Relaxed structures from a DFT study of a free-standing (111) film of 3 cation layers cut from polar orthorhombic (Pca21) HfO2; polar axis c, with 4 × (O replaced by 2 F) on each face per 45 Å² cell, faces named by its polarization as cut

They can include metastable forms, forms that only their symmetry keeps from distorting, and reference structures, such as a clean host or a free molecule. Many lattices were held, and may come from another functional. Learned potentials proposed many of the starting structures, and made any amorphous part.

A film (16 F, 12 Hf and 16 O atoms), relaxed in r2SCAN+rVV10:
44
Lattice="7.1084 0 0 3.5377 6.319 0 0 0 26.2" pbc="T T F"
F 3.331 4.756 6.979
F 5.975 1.62 7.67
F 8.096 3.188 8.001
F 5.71 4.445 8.115
F 8.595 5.686 8.346
F 1.035 0.317 8.46
O 3.694 2.666 8.728
Hf 3.538 4.769 8.842
Hf 1.946 1.915 9.313
Hf 5.178 1.331 9.375
Hf 7.194 4.592 9.45
O 3.377 0.288 9.876
F 6.768 2.597 9.934
O 9.083 3.861 10.117
F 5.028 4.592 10.337
O 6.434 0.024 10.377
O 1.64 1.563 11.28
O 4.575 2.113 11.299
O 7.176 4.591 11.563
Hf 3.436 0.487 12.098
Hf 7.122 0.253 12.351
Hf 8.743 3.403 12.35
Hf 5.289 3.725 12.414
O 3.315 4.461 12.498
O 5.368 5.776 12.732
O 6.897 2.297 12.85
O 5.099 0.057 13.128
O 2.824 1.928 13.514
O 8.127 3.999 14.249
O 5.072 3.265 14.334
O 7.2 0.339 14.493
Hf 6.877 2.35 14.954
Hf 9.075 5.68 15.082
F 6.836 6.254 15.292
Hf 3.566 2.191 15.355
O 5.319 1.3 15.823
F 3.188 4.129 15.834
F 1.531 2.11 15.99
F 6.402 3.752 16.585
F 8.417 5.305 17.028
F 4.514 5.909 17.205
F 3.314 1.295 17.403
Hf 6.393 5.642 17.391
F 6.54 5.251 19.221

A film (16 F, 12 Hf and 16 O atoms), relaxed in r2SCAN+rVV10:
44
Lattice="7.1084 0 0 3.5377 6.319 0 0 0 25.7" pbc="T T F"
F 3.415 4.574 7.005
F 5.919 1.507 7.285
F 5.904 4.529 7.705
F 8.097 3.038 7.815
F 8.573 5.591 8.144
F 0.923 0.258 8.369
O 3.75 2.525 8.66
Hf 3.581 4.656 8.886
Hf 5.233 1.168 9.002
Hf 1.95 1.823 9.129
Hf 7.086 4.476 9.231
O 3.431 0.208 9.724
F 6.762 2.421 9.715
O 9.03 3.758 9.949
O 5.162 4.415 10.1
O 9.881 6.275 10.291
O 1.692 1.492 11.1
F 4.623 1.987 11.154
O 7.211 4.53 11.472
Hf 3.387 0.31 11.864
Hf 8.755 3.317 12.143
Hf 5.356 3.742 12.184
O 3.354 4.322 12.217
Hf 7.013 0.137 12.256
O 5.327 5.766 12.573
O 6.885 2.178 12.708
O 8.582 6.312 12.954
F 2.941 1.898 13.17
O 8.237 3.879 14.066
O 5.33 3.689 14.164
O 0.049 0.062 14.459
Hf 7.025 2.342 14.878
Hf 8.525 5.683 15
O 6.544 6.124 15.141
F 5.163 1.434 15.212
Hf 4.879 4.994 15.622
O 1.427 1.952 16.007
F 2.827 4.805 16.158
F 6.563 3.75 16.308
F 4.181 3.035 16.694
Hf 3.065 1.335 16.86
F 8.151 6.261 17.036
F 5.288 5.93 17.357
F 2.809 1.641 18.695

A film (16 F, 12 Hf and 16 O atoms), relaxed in r2SCAN+rVV10:
44
Lattice="7.1084 0 0 3.5377 6.319 0 0 0 26.3" pbc="T T F"
F 3.37 4.598 7.013
F 5.861 1.725 7.694
F 5.792 4.623 7.954
F 8.037 3.138 8.082
F 8.708 5.665 8.556
F 0.7 0.271 8.708
O 3.575 2.49 8.668
Hf 3.553 4.553 8.886
Hf 5.059 1.331 9.372
Hf 1.833 1.813 9.408
Hf 7.045 4.506 9.488
O 3.314 0.225 9.898
F 6.783 2.415 10.002
O 9.074 3.747 10.193
O 5.066 4.375 10.251
F 6.242 0.017 10.667
O 4.493 2.016 11.318
O 1.573 1.436 11.379
O 7.192 4.569 11.626
Hf 3.424 0.405 12.157
Hf 5.267 3.698 12.319
Hf 8.737 3.35 12.407
O 3.287 4.46 12.518
Hf 7.171 0.222 12.602
O 6.861 2.292 12.907
O 5.39 5.695 12.888
O 5.078 0.063 13.242
O 2.761 1.888 13.556
O 4.988 3.231 14.311
O 8.107 4.005 14.308
O 7.165 0.354 14.623
Hf 6.784 2.416 15.009
Hf 8.997 5.689 15.192
Hf 3.512 2.216 15.383
F 6.787 6.264 15.372
O 5.258 1.328 15.901
F 3.153 4.155 15.902
F 1.467 2.14 16.028
F 6.296 3.815 16.605
F 8.332 5.305 17.12
F 4.42 5.95 17.313
F 3.239 1.328 17.468
Hf 6.302 5.693 17.466
F 6.466 5.265 19.287

A film (16 F, 12 Hf and 16 O atoms), relaxed in r2SCAN+rVV10:
44
Lattice="7.1084 0 0 3.5377 6.319 0 0 0 26.2" pbc="T T F"
F 3.3 4.624 6.992
F 5.668 1.662 7.585
F 8.211 3.218 7.922
F 5.638 4.506 8.111
F 0.853 0.355 8.348
F 8.641 5.67 8.387
F 3.634 2.636 8.669
Hf 3.497 4.814 8.848
Hf 5.284 1.335 9.427
Hf 1.749 1.867 9.367
Hf 7.181 4.512 9.417
O 3.32 0.31 9.83
O 6.851 2.555 9.827
O 9.157 3.806 10.11
F 4.976 4.558 10.328
O 9.992 6.298 10.387
O 4.514 2.128 11.247
O 1.603 1.517 11.327
O 7.193 4.607 11.529
Hf 3.42 0.461 12.048
Hf 8.737 3.395 12.343
Hf 7.132 0.24 12.389
Hf 5.288 3.708 12.384
O 3.303 4.459 12.516
O 5.377 5.742 12.74
O 6.874 2.3 12.844
O 5.086 0.076 13.11
O 2.81 1.919 13.493
O 8.104 4.007 14.23
O 5.051 3.265 14.311
O 7.187 0.344 14.494
Hf 6.849 2.362 14.948
Hf 9.046 5.685 15.067
Hf 3.544 2.196 15.329
F 6.818 6.256 15.279
O 5.297 1.304 15.808
F 3.165 4.136 15.81
F 1.511 2.122 15.971
F 6.375 3.76 16.57
F 8.392 5.306 17.012
F 4.49 5.918 17.183
F 3.291 1.304 17.386
Hf 6.368 5.654 17.376
F 6.509 5.266 19.208

A film (16 F, 12 Hf and 16 O atoms), relaxed in r2SCAN+rVV10:
44
Lattice="7.1084 0 0 3.5377 6.319 0 0 0 26" pbc="T T F"
F 3.461 4.42 7.006
F 5.682 1.748 7.7
F 8.41 3.201 8.15
F 5.736 4.537 8.298
F 0.673 0.249 8.793
F 3.627 2.473 8.822
O 8.813 5.669 8.808
Hf 3.436 4.624 8.862
Hf 5.276 1.292 9.506
Hf 7.275 4.52 9.586
Hf 1.728 1.801 9.677
O 6.869 2.492 9.956
O 3.277 0.269 10.072
O 2.113 3.696 10.39
F 4.842 4.525 10.501
F 6.324 0.084 10.945
O 4.532 2.069 11.44
O 1.556 1.487 11.642
O 7.199 4.544 11.722
Hf 3.465 0.429 12.226
Hf 8.741 3.393 12.601
Hf 5.294 3.681 12.562
O 3.331 4.421 12.754
Hf 7.161 0.196 12.875
O 5.426 5.727 12.935
O 6.796 2.239 13.186
O 5.063 0.012 13.394
F 2.915 1.946 13.606
O 8.163 3.906 14.483
O 5.273 3.704 14.596
O 0.222 0.264 14.911
Hf 6.813 2.381 15.305
Hf 8.422 5.754 15.404
O 6.486 6.233 15.522
O 5.158 1.405 15.939
Hf 4.877 5.062 16.083
F 1.528 2.18 16.424
F 2.818 4.962 16.494
F 6.59 3.862 16.728
Hf 3.338 1.411 17.141
F 4.195 3.308 17.171
F 7.925 6.031 17.54
F 5.21 6.244 17.673
F 3.203 1.683 18.994

A film (16 F, 12 Hf and 16 O atoms), relaxed in r2SCAN+rVV10:
44
Lattice="7.1084 0 0 3.5377 6.319 0 0 0 25.8" pbc="T T F"
F 3.475 4.454 6.976
F 5.673 1.685 7.655
F 8.454 3.182 8.121
F 5.703 4.496 8.32
F 0.635 0.222 8.758
F 3.638 2.477 8.779
Hf 3.437 4.587 8.838
O 8.821 5.618 8.817
Hf 5.265 1.268 9.471
Hf 1.729 1.744 9.6
Hf 7.261 4.52 9.606
O 6.871 2.476 9.919
O 3.289 0.291 9.982
O 2.084 3.614 10.398
F 4.833 4.589 10.531
F 6.232 0.098 10.954
O 4.505 2.087 11.384
O 1.575 1.305 11.57
O 7.174 4.663 11.707
Hf 3.464 0.481 12.263
Hf 8.779 3.29 12.475
Hf 5.292 3.645 12.558
O 3.279 4.526 12.657
Hf 7.128 0.302 12.834
O 6.864 2.356 12.94
O 5.474 5.728 13.328
O 5.063 0.229 13.488
O 2.928 2.043 13.597
F 8.13 4.201 14.242
O 5.011 3.522 14.591
O 7.12 0.049 14.82
Hf 8.777 5.779 15.436
Hf 5.129 5.376 15.514
O 3.297 0.119 15.591
F 1.436 2.163 15.572
Hf 3.621 2.222 15.615
F 3.147 4.328 16.04
O 5.425 1.355 16.293
F 7.941 4.295 16.776
Hf 7.09 2.336 16.963
F 5.581 3.898 16.99
F 0.798 0.313 17.119
F 3.019 2.248 17.456
F 7.147 2.305 18.824

A film (16 F, 12 Hf and 16 O atoms), relaxed in r2SCAN+rVV10:
44
Lattice="7.1084 0 0 3.5377 6.319 0 0 0 25.5" pbc="T T F"
F 3.536 4.539 7.009
F 5.861 1.941 7.688
F 6.238 5.045 7.709
F 8.096 3.122 7.997
F 8.761 5.763 8.45
F 0.716 0.245 8.649
O 3.533 2.469 8.657
Hf 3.472 4.556 8.881
Hf 5.064 1.383 9.327
Hf 7.075 4.507 9.341
Hf 1.813 1.789 9.377
O 3.358 0.209 9.93
F 6.841 2.393 9.954
O 5.123 4.27 10.006
O 9.03 3.797 10.107
F 9.841 6.297 10.571
O 4.602 1.965 11.304
O 1.631 1.548 11.36
O 7.174 4.517 11.615
Hf 3.446 0.384 12.094
Hf 5.311 3.689 12.245
Hf 8.723 3.387 12.406
O 3.337 4.365 12.369
Hf 7.074 0.179 12.539
O 5.322 5.748 12.619
O 6.843 2.2 12.95
O 8.618 6.232 13.17
F 2.891 1.916 13.43
O 5.369 3.737 14.266
O 8.264 3.845 14.371
O 0.107 0.094 14.592
Hf 6.757 2.375 15.041
O 6.561 6.13 15.166
Hf 8.615 5.678 15.261
O 5.139 1.376 15.674
Hf 4.886 5.082 15.761
F 3.634 3.295 16.106
F 1.326 1.99 16.212
F 6.322 3.717 16.565
Hf 3.284 1.354 16.698
F 10.135 5.427 16.67
F 7.878 5.93 17.214
F 5.375 6.197 17.392
F 3.505 1.887 18.491
